Relaxed crystal structures

K2Ag3Pb2O6 (P-31m), relaxed in r2SCAN:
{"group": "P-31m", "cell": {"a": 6.206, "c": 6.586}, "sites": [["K", "2e", 0, 0, 0.255], ["Ag", "3f", 0.5, 0, 0], ["Pb", "2d", "1/3", "2/3", 0.5], ["O", "6k", 0.4145, 0, 0.3065]]}

BaPbFe2O5 (Imma), relaxed in r2SCAN:
{"group": "Imma", "cell": {"a": 5.768, "b": 3.97, "c": 21.291}, "sites": [["Ba", "4e", 0, 0.25, 0.8165], ["Pb", "4e", 0, 0.25, 0.5719], ["Fe", "4e", 0, 0.25, 0.0543], ["Fe", "4e", 0, 0.25, 0.3117], ["O", "4e", 0, 0.25, 0.96], ["O", "8i", 0.2584, 0.25, 0.1099], ["O", "4e", 0, 0.25, 0.6778], ["O", "4c", 0.25, 0.25, 0.25]]}

Ba2Pb2Al2O7 (P-3), relaxed in r2SCAN:
{"group": "P-3", "cell": {"a": 5.761, "c": 7.621}, "sites": [["Ba", "2d", "1/3", "2/3", 0.4002], ["Pb", "2d", "1/3", "2/3", 0.8784], ["Al", "2c", 0, 0, 0.2279], ["O", "1a", 0, 0, 0], ["O", "6g", 0.3321, 0.154, 0.3084]]}

Ba3Pb2Al2O10 (P-3m1), relaxed in r2SCAN:
{"group": "P-3m1", "cell": {"a": 5.922, "c": 9.79}, "sites": [["Ba", "2d", "1/3", "2/3", 0.265], ["Ba", "1b", 0, 0, 0.5], ["Pb", "2d", "1/3", "2/3", 0.6383], ["Al", "2c", 0, 0, 0.1727], ["O", "1a", 0, 0, 0], ["O", "6i", 0.156, 0.844, 0.7506], ["O", "3f", 0.5, 0, 0.5]]}

BaPbUO6 (P4/nmm), relaxed in r2SCAN:
{"group": "P4/nmm", "origin": 2, "cell": {"a": 5.957, "c": 8.616}, "sites": [["Ba", "2a", 0.75, 0.25, 0], ["Pb", "2c", 0.25, 0.25, 0.2694], ["U", "2c", 0.25, 0.25, 0.7453], ["O", "2c", 0.25, 0.25, 0.5163], ["O", "2c", 0.25, 0.25, 0.9826], ["O", "8j", 0.0012, 0.0012, 0.7734]]}

SrPbUO6 (P21), no spin, relaxed in r2SCAN:
{"group": "P2_1", "cell": {"a": 5.878, "b": 5.882, "c": 8.41, "beta": 89.52}, "sites": [["Sr", "2a", 0.7469, 0.015, 0.0005], ["U", "2a", 0.2501, 0.0329, 0.2524], ["Pb", "2a", 0.2444, 0.0317, 0.7341], ["O", "2a", 0.3054, 1.04, 0.011], ["O", "2a", 0.1906, 0.025, 0.4855], ["O", "2a", 0.4709, 0.3075, 0.2495], ["O", "2a", 0.9844, 0.2651, 0.1944], ["O", "2a", 0.0177, 0.7693, 0.1947], ["O", "2a", 0.5217, 0.8099, 0.2477]]}

Ba3Pb2Bi2O12 (P4/mmm), relaxed in r2SCAN:
{"group": "P4/mmm", "cell": {"a": 4.234, "c": 17.098}, "sites": [["Ba", "1c", 0.5, 0.5, 0], ["Ba", "2h", 0.5, 0.5, 0.2529], ["Pb", "2g", 0, 0, 0.1269], ["Bi", "2g", 0, 0, 0.3818], ["O", "1a", 0, 0, 0], ["O", "2g", 0, 0, 0.2549], ["O", "1b", 0, 0, 0.5], ["O", "4i", 0, 0.5, 0.1244], ["O", "4i", 0, 0.5, 0.36]]}

Ba3Pb2Pa2O12 (P4/mmm), relaxed in r2SCAN:
{"group": "P4/mmm", "cell": {"a": 4.314, "c": 17.263}, "sites": [["Ba", "1c", 0.5, 0.5, 0], ["Ba", "2h", 0.5, 0.5, 0.2438], ["Pb", "2g", 0, 0, 0.124], ["Pa", "2g", 0, 0, 0.3772], ["O", "1a", 0, 0, 0], ["O", "2g", 0, 0, 0.2489], ["O", "1b", 0, 0, 0.5], ["O", "4i", 0, 0.5, 0.1241], ["O", "4i", 0, 0.5, 0.3586]]}

Ba2Pb2Pa2O11 (Cmmm), relaxed in r2SCAN:
{"group": "Cmmm", "cell": {"a": 4.362, "b": 30.999, "c": 4.27}, "sites": [["Ba", "4j", 0, 0.3576, 0.5], ["Pb", "4i", 0, 0.2096, 0], ["Pa", "4i", 0, 0.0684, 0], ["O", "2a", 0, 0, 0], ["O", "4i", 0, 0.4206, 0], ["O", "4j", 0, 0.0776, 0.5], ["O", "4i", 0, 0.14, 0], ["O", "4j", 0, 0.1975, 0.5], ["O", "4i", 0, 0.2813, 0]]}

BaPbUO6 (Cmcm), relaxed in r2SCAN:
{"group": "Cmcm", "cell": {"a": 4.242, "b": 29.676, "c": 4.353}, "sites": [["Ba", "4c", 0, 0.3852, 0.25], ["Pb", "4c", 0, 0.0425, 0.25], ["U", "4c", 0, 0.1884, 0.25], ["O", "4c", 0, 0.9674, 0.25], ["O", "4c", 0, 0.556, 0.25], ["O", "4c", 0, 0.1171, 0.25], ["O", "4c", 0, 0.8248, 0.25], ["O", "4c", 0, 0.6773, 0.25], ["O", "4c", 0, 0.2497, 0.25]]}

Ba2Pb2Pa2O11 (Amm2), relaxed in r2SCAN:
{"group": "Amm2", "cell": {"a": 8.806, "b": 8.419, "c": 8.379}, "sites": [["Ba", "4d", 0, 0.247, 0], ["Pb", "4c", 0.2841, 0, 0.2534], ["Pa", "4c", 0.2565, 0, 0.7478], ["O", "2a", 0, 0, 0.7616], ["O", "2b", 0.5, 0, 0.3373], ["O", "2b", 0.5, 0, 0.7485], ["O", "4c", 0.1962, 0, 0.494], ["O", "4c", 0.2223, 0, 0.0066], ["O", "8f", 0.2125, 0.2459, 0.2483]]}

Ba3Pb2Ta2O12 (P4/mmm), relaxed in r2SCAN:
{"group": "P4/mmm", "cell": {"a": 4.12, "c": 16.713}, "sites": [["Ba", "1c", 0.5, 0.5, 0], ["Ba", "2h", 0.5, 0.5, 0.2625], ["Pb", "2g", 0, 0, 0.1314], ["Ta", "2g", 0, 0, 0.3862], ["O", "1a", 0, 0, 0], ["O", "2g", 0, 0, 0.265], ["O", "1b", 0, 0, 0.5], ["O", "4i", 0, 0.5, 0.1313], ["O", "4i", 0, 0.5, 0.3769]]}
